Relaxed structures from a DFT study of Co on Ge's site at the 30° Shockley partial in Ge (Fd-3m)

They can include metastable forms and reference structures, such as a clean host or a free molecule. Learned potentials proposed many of the starting structures, and made any amorphous part.

The defect in the dipole's cell (CoGe575, net moment 1 μB), relaxed in r2SCAN:
576
Lattice="21.4749 -19.7064 0.976 20.3655 19.7064 -0.8394 0 0 16.0607" pbc="T T T"
Ge 12.521 9.422 -0.339
Ge 28.752 10.251 -0.276
Ge 17.231 6.147 -0.167
Ge 26.486 6.964 -0.193
Ge 19.532 9.426 -0.156
Ge 26.447 9.414 -0.186
Ge 14.863 10.234 -0.216
Ge 14.886 12.703 -0.19
Ge 21.943 2.86 -0.058
Ge 17.281 3.688 -0.098
Ge 24.244 3.684 -0.087
Ge 24.184 6.138 -0.143
Ge 19.551 6.965 -0.135
Ge 21.863 10.212 -0.145
Ge 21.845 12.673 -0.102
Ge 17.227 13.51 -0.12
Ge 24.16 13.502 -0.134
Ge 24.203 15.961 -0.072
Ge 17.283 15.971 -0.041
Ge 19.624 16.792 -0.013
Ge 19.746 -0.416 0.084
Ge 15.199 0.404 0.071
Ge 22.045 0.404 0.06
Ge 12.934 -0.431 0.153
Ge 12.967 -2.902 0.286
Ge 26.891 -2.863 0.267
Ge 29.331 -6.948 0.425
Ge 10.74 -6.305 0.461
Ge 31.666 -6.091 0.527
Ge 10.737 -3.898 0.46
Ge 31.669 -3.594 0.465
Ge 8.4 -7.025 0.588
Ge 6.137 -2.899 0.704
Ge 34.041 -2.835 0.881
Ge 6.203 -0.413 0.878
Ge 3.946 0.424 0.979
Ge 41.297 -0.437 1.118
Ge 39.012 0.41 1.176
Ge 4.234 2.883 1.206
Ge 6.604 3.685 1.283
Ge 34.262 -0.386 1.35
Ge 6.651 6.154 1.369
Ge 34.562 3.768 1.497
Ge 34.582 6.207 1.541
Ge 9.001 6.94 1.579
Ge 11.353 10.269 1.639
Ge 32.256 3.001 1.718
Ge 13.717 6.137 1.744
Ge 29.95 7.012 1.671
Ge 29.931 9.451 1.697
Ge 9.598 -0.656 1.795
Ge 11.437 2.81 1.753
Ge 13.759 3.671 1.83
Ge 27.657 6.16 1.806
Ge 16.048 6.96 1.825
Ge 16.045 9.422 1.806
Ge 25.242 10.208 1.826
Ge 18.46 2.863 1.934
Ge 25.414 2.872 1.925
Ge 20.772 3.681 1.937
Ge 27.707 3.705 1.858
Ge 20.722 6.138 1.879
Ge 23.026 6.983 1.852
Ge 22.883 9.44 1.947
Ge 18.388 10.225 1.87
Ge 18.389 12.689 1.887
Ge 25.294 12.661 1.86
Ge 20.723 13.481 1.94
Ge 30.091 -0.392 2.017
Ge 25.552 0.414 2.017
Ge 20.759 15.953 1.991
Ge 23.073 16.799 1.96
Ge 16.287 -0.419 2.132
Ge 23.253 -0.415 2.058
Ge 11.748 0.382 2.133
Ge 18.587 0.408 2.089
Ge 18.767 -16.821 2.196
Ge 21.088 -15.989 2.175
Ge 21.069 -3.689 2.208
Ge 16.42 -2.876 2.225
Ge 23.381 -2.871 2.212
Ge 21.14 -13.528 2.251
Ge 16.525 -12.689 2.308
Ge 23.467 -12.71 2.265
Ge 16.524 -10.237 2.334
Ge 23.483 -10.247 2.297
Ge 18.836 -9.42 2.294
Ge 25.812 -9.433 2.344
Ge 18.813 -6.965 2.28
Ge 25.8 -6.968 2.323
Ge 14.169 -6.166 2.347
Ge 21.126 -6.147 2.268
Ge 14.126 -3.711 2.292
Ge 28.086 -3.68 2.319
Ge 28.129 -6.146 2.404
Ge 9.576 -3.014 2.434
Ge 30.406 -2.819 2.398
Ge 32.24 0.644 2.358
Ge 30.498 -10.28 2.509
Ge 11.887 -9.461 2.457
Ge 11.876 -7.022 2.481
Ge 32.847 -6.95 2.571
Ge 7.239 -6.225 2.615
Ge 7.27 -3.784 2.658
Ge 35.197 -6.168 2.783
Ge 7.577 0.373 2.803
Ge 35.24 -3.7 2.87
Ge 37.61 -2.901 2.95
Ge 2.831 -0.431 2.981
Ge 0.547 0.412 3.043
Ge 37.893 -0.442 3.176
Ge 35.637 0.398 3.275
Ge 7.803 2.822 3.273
Ge 35.698 2.884 3.45
Ge 10.18 6.081 3.623
Ge 33.426 7.012 3.568
Ge 10.176 3.584 3.686
Ge 31.096 3.887 3.692
Ge 31.087 6.294 3.691
Ge 12.518 6.939 3.724
Ge 12.525 9.424 3.676
Ge 28.766 10.236 3.732
Ge 17.232 6.152 3.848
Ge 26.489 6.975 3.82
Ge 26.444 9.428 3.814
Ge 19.667 9.454 3.841
Ge 14.867 10.24 3.8
Ge 14.883 12.713 3.83
Ge 14.956 2.86 3.882
Ge 28.866 2.893 3.863
Ge 17.283 3.686 3.92
Ge 24.249 3.698 3.929
Ge 24.177 6.158 3.868
Ge 19.562 6.982 3.872
Co 21.857 10.236 3.865
Ge 21.85 12.555 3.934
Ge 17.227 13.509 3.899
Ge 24.14 13.496 3.875
Ge 24.218 15.963 3.938
Ge 28.905 0.422 3.997
Ge 21.95 2.866 3.956
Ge 17.271 15.972 3.984
Ge 19.608 16.799 4.004
Ge 19.795 -0.412 4.087
Ge 26.639 -0.412 4.077
Ge 15.078 0.404 4.12
Ge 22.094 0.41 4.063
Ge 22.222 -16.82 4.176
Ge 17.636 -15.983 4.228
Ge 24.561 -15.989 4.197
Ge 17.594 -3.694 4.232
Ge 24.561 -3.695 4.244
Ge 19.897 -2.869 4.204
Ge 12.768 -0.453 4.231
Ge 17.672 -13.525 4.295
Ge 24.622 -13.526 4.277
Ge 19.987 -12.703 4.267
Ge 26.962 -12.715 4.342
Ge 19.994 -10.244 4.298
Ge 22.314 -9.427 4.301
Ge 15.343 -6.972 4.342
Ge 22.293 -6.967 4.286
Ge 24.616 -6.154 4.314
Ge 17.65 -6.15 4.288
Ge 12.97 -2.902 4.308
Ge 26.876 -2.862 4.285
Ge 13.062 -10.264 4.432
Ge 26.989 -10.245 4.366
Ge 15.363 -9.423 4.35
Ge 29.337 -6.948 4.438
Ge 29.33 -9.432 4.487
Ge 10.693 -6.174 4.485
Ge 31.676 -6.095 4.537
Ge 10.68 -3.71 4.492
Ge 31.688 -3.601 4.473
Ge 8.397 -7.023 4.602
Ge 6.177 -2.93 4.709
Ge 6.399 -0.46 4.825
Ge 34.078 -2.858 4.877
Ge 4.098 0.407 4.943
Ge 32.311 0.638 4.925
Ge 41.229 -0.432 5.175
Ge 38.942 0.41 5.248
Ge 4.257 2.877 5.209
Ge 34.448 -0.424 5.256
Ge 6.619 3.679 5.278
Ge 6.661 6.15 5.373
Ge 34.585 3.777 5.478
Ge 34.59 6.214 5.549
Ge 32.289 2.99 5.599
Ge 9.007 6.94 5.589
Ge 29.945 7.018 5.738
Ge 29.93 9.455 5.735
Ge 11.354 10.272 5.654
Ge 11.408 2.795 5.783
Ge 13.71 6.128 5.763
Ge 27.651 6.163 5.822
Ge 16.046 6.955 5.839
Ge 16.057 9.42 5.808
Ge 22.904 9.481 5.783
Ge 18.41 10.226 5.834
Ge 25.264 10.217 5.833
Ge 30.265 -0.366 5.924
Ge 18.468 2.868 5.948
Ge 25.408 2.873 5.945
Ge 13.743 3.655 5.851
Ge 27.701 3.709 5.867
Ge 20.727 6.149 5.883
Ge 23.025 7.009 5.873
Ge 18.396 12.689 5.901
Ge 25.298 12.668 5.861
Ge 20.721 13.517 5.9
Ge 20.778 3.689 5.951
Ge 20.761 15.977 5.995
Ge 23.084 16.808 5.964
Ge 16.326 -0.419 6.098
Ge 23.225 -0.416 6.106
Ge 18.617 0.412 6.072
Ge 25.514 0.415 6.08
Ge 18.755 -16.82 6.221
Ge 21.08 -15.986 6.197
Ge 21.065 -3.69 6.226
Ge 16.426 -2.876 6.231
Ge 23.377 -2.872 6.23
Ge 21.135 -13.526 6.269
Ge 16.531 -12.684 6.316
Ge 23.462 -12.703 6.284
Ge 16.525 -10.234 6.348
Ge 23.483 -10.24 6.313
Ge 18.837 -9.418 6.31
Ge 18.811 -6.964 6.3
Ge 25.808 -6.959 6.337
Ge 21.124 -6.147 6.287
Ge 14.133 -3.713 6.313
Ge 28.104 -3.662 6.328
Ge 11.575 0.358 6.256
Ge 11.887 -9.464 6.442
Ge 25.815 -9.426 6.361
Ge 11.881 -7.027 6.443
Ge 14.175 -6.168 6.354
Ge 28.14 -6.134 6.414
Ge 30.437 -2.802 6.398
Ge 30.5 -10.28 6.523
Ge 32.842 -6.948 6.59
Ge 7.239 -6.224 6.633
Ge 9.546 -2.999 6.583
Ge 7.25 -3.787 6.704
Ge 35.188 -6.161 6.806
Ge 35.227 -3.69 6.905
Ge 2.901 -0.423 6.938
Ge 7.392 0.414 6.926
Ge 37.589 -2.889 6.975
Ge 0.614 0.415 7.012
Ge 37.743 -0.42 7.242
Ge 9.529 -0.646 7.257
Ge 7.767 2.847 7.306
Ge 35.441 0.448 7.358
Ge 35.655 2.915 7.474
Ge 10.172 6.086 7.642
Ge 33.429 7.012 7.581
Ge 10.157 3.592 7.707
Ge 31.155 3.702 7.69
Ge 31.135 6.165 7.695
Ge 12.513 6.941 7.74
Ge 12.528 9.424 7.686
Ge 28.758 10.254 7.746
Ge 26.486 6.966 7.837
Ge 26.454 9.415 7.825
Ge 14.873 10.237 7.806
Ge 14.887 12.706 7.838
Ge 29.073 0.447 7.949
Ge 14.969 2.855 7.895
Ge 28.866 2.895 7.87
Ge 17.283 3.69 7.933
Ge 24.243 3.694 7.943
Ge 17.235 6.149 7.864
Ge 24.178 6.152 7.878
Ge 19.555 6.968 7.885
Ge 19.539 9.429 7.874
Ge 21.866 10.228 7.88
Ge 21.842 12.689 7.918
Ge 17.227 13.514 7.903
Ge 24.16 13.509 7.884
Ge 21.943 2.864 7.972
Ge 17.283 15.975 7.987
Ge 24.203 15.967 7.956
Ge 19.62 16.811 8.014
Ge 19.747 -0.414 8.115
Ge 26.765 -0.41 8.057
Ge 15.2 0.406 8.102
Ge 22.046 0.407 8.091
Ge 22.237 -16.818 8.183
Ge 17.614 -15.985 8.248
Ge 24.575 -15.99 8.201
Ge 17.586 -3.692 8.25
Ge 19.889 -2.87 8.221
Ge 12.935 -0.429 8.183
Ge 17.662 -13.524 8.313
Ge 24.629 -13.527 8.284
Ge 19.98 -12.704 8.285
Ge 19.994 -10.244 8.313
Ge 22.315 -9.425 8.317
Ge 22.299 -6.965 8.3
Ge 17.639 -6.149 8.305
Ge 24.623 -6.149 8.327
Ge 24.568 -3.688 8.257
Ge 12.967 -2.901 8.317
Ge 26.891 -2.863 8.296
Ge 26.97 -12.723 8.351
Ge 26.992 -10.25 8.379
Ge 13.045 -10.246 8.447
Ge 15.357 -9.429 8.366
Ge 15.331 -6.977 8.36
Ge 29.329 -9.432 8.5
Ge 29.332 -6.947 8.454
Ge 10.742 -6.303 8.49
Ge 10.738 -3.896 8.49
Ge 31.669 -3.593 8.495
Ge 8.403 -7.022 8.614
Ge 31.667 -6.09 8.556
Ge 6.138 -2.896 8.733
Ge 34.041 -2.834 8.91
Ge 6.205 -0.41 8.91
Ge 3.948 0.429 9.01
Ge 41.295 -0.423 9.147
Ge 39.01 0.416 9.205
Ge 4.235 2.887 9.236
Ge 6.604 3.688 9.313
Ge 34.262 -0.385 9.38
Ge 6.652 6.156 9.399
Ge 34.562 3.769 9.527
Ge 34.583 6.208 9.57
Ge 9.002 6.941 9.609
Ge 32.257 3.001 9.748
Ge 29.953 7.012 9.701
Ge 29.935 9.451 9.723
Ge 11.356 10.271 9.666
Ge 9.6 -0.653 9.825
Ge 11.437 2.811 9.783
Ge 13.718 6.138 9.775
Ge 27.662 6.157 9.832
Ge 16.035 9.424 9.834
Ge 13.757 3.672 9.861
Ge 27.708 3.703 9.888
Ge 20.714 6.142 9.905
Ge 16.046 6.96 9.854
Ge 23.027 6.959 9.895
Ge 23 9.413 9.893
Ge 18.364 10.237 9.877
Ge 25.31 10.227 9.85
Ge 18.378 12.699 9.917
Ge 25.307 12.678 9.874
Ge 20.703 13.519 9.937
Ge 30.091 -0.392 10.047
Ge 25.553 0.411 10.045
Ge 18.461 2.865 9.965
Ge 25.416 2.868 9.95
Ge 20.773 3.685 9.969
Ge 20.751 15.977 10.014
Ge 23.075 16.806 9.989
Ge 23.253 -0.416 10.088
Ge 18.587 0.41 10.12
Ge 18.765 -16.817 10.227
Ge 21.088 -15.987 10.205
Ge 21.068 -3.689 10.239
Ge 23.381 -2.871 10.243
Ge 16.287 -0.419 10.163
Ge 11.749 0.383 10.163
Ge 21.14 -13.527 10.28
Ge 16.525 -12.688 10.338
Ge 23.467 -12.709 10.295
Ge 23.483 -10.246 10.327
Ge 18.835 -9.42 10.324
Ge 18.812 -6.965 10.31
Ge 21.126 -6.147 10.298
Ge 14.127 -3.711 10.322
Ge 28.086 -3.68 10.348
Ge 16.42 -2.876 10.255
Ge 16.523 -10.237 10.363
Ge 25.813 -9.432 10.374
Ge 25.8 -6.968 10.353
Ge 14.17 -6.166 10.377
Ge 28.13 -6.146 10.434
Ge 30.407 -2.819 10.428
Ge 32.241 0.644 10.388
Ge 30.5 -10.279 10.537
Ge 11.89 -9.46 10.485
Ge 11.877 -7.022 10.511
Ge 9.579 -3.01 10.464
Ge 32.847 -6.949 10.6
Ge 7.249 -6.218 10.643
Ge 7.274 -3.779 10.686
Ge 35.196 -6.166 10.811
Ge 7.579 0.375 10.834
Ge 35.24 -3.698 10.9
Ge 37.609 -2.898 10.978
Ge 2.832 -0.427 11.011
Ge 0.548 0.417 11.074
Ge 37.894 -0.439 11.206
Ge 35.637 0.399 11.305
Ge 7.803 2.823 11.303
Ge 35.698 2.885 11.481
Ge 33.427 7.012 11.598
Ge 10.174 3.584 11.716
Ge 31.098 3.886 11.722
Ge 10.18 6.081 11.653
Ge 31.089 6.293 11.721
Ge 12.518 9.423 11.706
Ge 12.514 6.939 11.754
Ge 26.502 6.969 11.85
Ge 26.476 9.42 11.847
Ge 14.854 10.241 11.828
Ge 28.785 10.237 11.764
Ge 14.952 2.855 11.913
Ge 28.868 2.892 11.894
Ge 17.221 6.142 11.88
Ge 24.197 6.138 11.9
Ge 19.544 6.957 11.907
Ge 19.525 9.418 11.889
Ge 21.845 10.234 11.896
Ge 14.876 12.712 11.86
Ge 21.856 12.693 11.934
Ge 17.216 13.516 11.928
Ge 24.176 13.511 11.903
Ge 28.905 0.421 12.027
Ge 21.95 2.864 11.986
Ge 17.274 3.681 11.951
Ge 24.254 3.683 11.957
Ge 17.268 15.978 12.014
Ge 24.223 15.97 11.967
Ge 19.606 16.806 12.037
Ge 19.795 -0.413 12.117
Ge 26.64 -0.415 12.106
Ge 22.093 0.408 12.093
Ge 22.221 -16.817 12.206
Ge 24.562 -15.987 12.228
Ge 19.896 -2.869 12.234
Ge 15.075 0.402 12.151
Ge 17.635 -15.981 12.258
Ge 17.671 -13.523 12.326
Ge 24.623 -13.526 12.307
Ge 19.987 -12.704 12.298
Ge 19.994 -10.244 12.329
Ge 22.314 -9.427 12.331
Ge 22.293 -6.968 12.316
Ge 17.649 -6.15 12.319
Ge 24.616 -6.155 12.344
Ge 17.593 -3.696 12.263
Ge 24.561 -3.696 12.275
Ge 12.969 -2.903 12.339
Ge 26.876 -2.864 12.315
Ge 12.767 -0.455 12.262
Ge 26.963 -12.715 12.372
Ge 26.991 -10.244 12.396
Ge 15.363 -9.423 12.381
Ge 15.343 -6.973 12.373
Ge 13.062 -10.264 12.463
Ge 29.332 -9.431 12.517
Ge 29.337 -6.948 12.469
Ge 10.695 -6.174 12.516
Ge 10.681 -3.711 12.522
Ge 31.688 -3.601 12.504
Ge 8.401 -7.022 12.633
Ge 31.676 -6.095 12.568
Ge 6.182 -2.927 12.739
Ge 34.078 -2.857 12.907
Ge 6.401 -0.461 12.855
Ge 4.099 0.406 12.973
Ge 32.311 0.637 12.955
Ge 41.228 -0.428 13.206
Ge 4.257 2.875 13.239
Ge 34.448 -0.424 13.286
Ge 38.941 0.413 13.279
Ge 6.618 3.678 13.308
Ge 6.66 6.149 13.404
Ge 34.585 3.776 13.509
Ge 32.29 2.99 13.63
Ge 34.59 6.213 13.581
Ge 9.006 6.939 13.619
Ge 11.35 10.271 13.685
Ge 11.405 2.792 13.813
Ge 13.704 6.124 13.794
Ge 29.949 7.017 13.769
Ge 16.029 9.417 13.846
Ge 29.934 9.454 13.772
Ge 13.738 3.652 13.881
Ge 27.703 3.705 13.898
Ge 20.715 6.141 13.923
Ge 27.657 6.16 13.857
Ge 16.036 6.95 13.872
Ge 23.029 6.954 13.905
Ge 22.996 9.407 13.892
Ge 18.359 10.228 13.894
Ge 25.306 10.22 13.865
Ge 18.381 12.69 13.93
Ge 25.3 12.671 13.902
Ge 30.265 -0.366 13.955
Ge 18.465 2.864 13.977
Ge 25.413 2.866 13.976
Ge 20.775 3.684 13.982
Ge 20.709 13.508 13.954
Ge 20.762 15.969 14.022
Ge 23.086 16.803 13.997
Ge 16.325 -0.421 14.128
Ge 23.225 -0.418 14.136
Ge 18.615 0.41 14.101
Ge 25.516 0.41 14.11
Ge 21.08 -15.987 14.229
Ge 18.754 -16.819 14.251
Ge 21.136 -13.527 14.3
Ge 16.531 -12.685 14.348
Ge 23.462 -12.704 14.314
Ge 23.484 -10.241 14.343
Ge 18.836 -9.419 14.341
Ge 18.81 -6.965 14.33
Ge 21.123 -6.148 14.317
Ge 14.133 -3.715 14.343
Ge 21.065 -3.691 14.256
Ge 16.425 -2.877 14.262
Ge 23.376 -2.873 14.261
Ge 11.573 0.356 14.286
Ge 16.525 -10.235 14.379
Ge 25.816 -9.426 14.391
Ge 25.808 -6.959 14.367
Ge 14.175 -6.169 14.386
Ge 28.141 -6.134 14.445
Ge 28.104 -3.661 14.359
Ge 30.438 -2.802 14.428
Ge 11.889 -9.464 14.476
Ge 11.881 -7.028 14.475
Ge 30.498 -10.281 14.554
Ge 32.84 -6.949 14.621
Ge 9.545 -3.001 14.613
Ge 7.24 -6.227 14.665
Ge 7.251 -3.79 14.736
Ge 35.186 -6.161 14.84
Ge 35.226 -3.691 14.936
Ge 37.588 -2.89 15.007
Ge 2.9 -0.428 14.966
Ge 0.613 0.411 15.044
Ge 7.392 0.412 14.958
Ge 9.529 -0.649 15.288
Ge 37.743 -0.42 15.272
Ge 7.766 2.845 15.337
Ge 35.441 0.447 15.39
Ge 35.655 2.914 15.505
Ge 33.429 7.012 15.612
Ge 10.156 3.591 15.738
Ge 31.155 3.701 15.721
Ge 10.17 6.085 15.673
Ge 31.135 6.165 15.729
Ge 12.51 6.939 15.771
Ge 14.967 2.854 15.924
Ge 28.866 2.895 15.903
Ge 29.073 0.447 15.979
Ge 26.765 -0.41 16.089
Ge 22.236 -16.821 16.215
Ge 24.574 -15.993 16.232
Ge 17.615 -15.986 16.28
Ge 17.662 -13.526 16.345
Ge 24.628 -13.53 16.315
Ge 19.981 -12.705 16.316
Ge 19.995 -10.245 16.344
Ge 22.315 -9.426 16.348
Ge 22.299 -6.965 16.331
Ge 17.638 -6.15 16.336
Ge 17.585 -3.693 16.28
Ge 24.568 -3.688 16.287
Ge 19.889 -2.871 16.251
Ge 26.969 -12.724 16.382
Ge 26.991 -10.251 16.41
Ge 15.358 -9.429 16.398
Ge 15.331 -6.978 16.391
Ge 24.622 -6.149 16.358
Ge 13.046 -10.247 16.48
Ge 29.328 -9.433 16.532
